Relaxed surfaces of ZnSiBi2 (P-4m2)

Miller indices refer to the conventional cell with roughly a = 4.4 Å, c = 6.3 Å. A slab's termination, or an adsorbate's site, needn't be the most stable one. Unless it was free, the lattice is the bulk crystal's, which may come from another functional.

A (001) slab (12 Bi, 6 Si and 6 Zn atoms), relaxed in r2SCAN+rVV10:
24
Lattice="6.2249 0 0 0 6.2249 0 0 0 33.1108" pbc="T T F"
Zn 0 0 8.452
Bi 1.83 1.83 8.684
Bi 4.395 4.395 8.684
Si 3.112 0 10.327
Si 0 3.112 10.327
Bi 4.716 1.509 11.947
Bi 1.509 4.716 11.947
Zn 3.112 3.112 13.33
Zn 0 0 13.549
Bi 1.594 1.594 14.952
Bi 4.631 4.631 14.952
Si 3.112 0 16.555
Si 0 3.112 16.555
Bi 4.707 1.518 18.159
Bi 1.518 4.707 18.159
Zn 3.112 3.112 19.562
Zn 0 0 19.781
Bi 1.603 1.603 21.163
Bi 4.622 4.622 21.163
Si 3.112 0 22.784
Si 0 3.112 22.784
Bi 4.942 1.283 24.427
Bi 1.283 4.942 24.427
Zn 3.112 3.112 24.659

A (001) slab (6 Bi, 3 Si and 3 Zn atoms), relaxed in r2SCAN+rVV10 with the first 6 atoms held:
12
Lattice="4.4017 0 0 0 4.4017 0 0 0 31.6048" pbc="T T F"
Bi 2.201 0 11.941
Zn 0 0 13.447
Bi 0 2.201 14.953
Si 2.201 2.201 16.555
Bi 2.201 0 18.158
Zn 0 0 19.664
Zn 0 0 7.255
Bi 0 2.201 8.723
Si 2.201 2.201 10.349
Bi 0 2.201 21.17
Si 2.201 2.201 22.81
Bi 2.201 0 24.424

A (211) slab (14 Bi, 7 Si and 7 Zn atoms), relaxed in r2SCAN+rVV10 with the first 12 atoms held:
28
Lattice="7.6174 0 0 -2.5304 8.426 0 0 0 26.2038" pbc="T T F"
Bi 7.575 0.026 10.983
Bi -1.229 4.191 11.012
Si 3.809 3.449 11.467
Zn 2.544 7.662 11.467
Bi 3.845 1.128 12.889
Bi 2.501 5.388 12.86
Si 1.265 0.386 13.344
Zn 0 4.599 13.344
Bi -0.043 2.325 14.737
Bi -1.229 6.491 14.766
Zn 5.074 1.536 15.22
Si 3.809 5.749 15.22
Bi 5.234 6.817 7.098
Bi 6.519 1.205 7.158
Zn 3.321 5.286 8.064
Si 4.259 0.834 8.38
Bi 2.631 2.89 9.068
Bi 1.251 6.819 9.163
Zn -0.076 2.249 9.472
Si -1.401 6.523 9.6
Bi 3.929 3.468 16.671
Bi 2.8 7.734 16.681
Si 1.392 2.668 17.046
Si 5.372 7.187 17.409
Zn 0.666 6.706 18.02
Zn 5.711 4.941 18.107
Bi 1.704 0.557 18.704
Bi 0.458 4.219 19.018
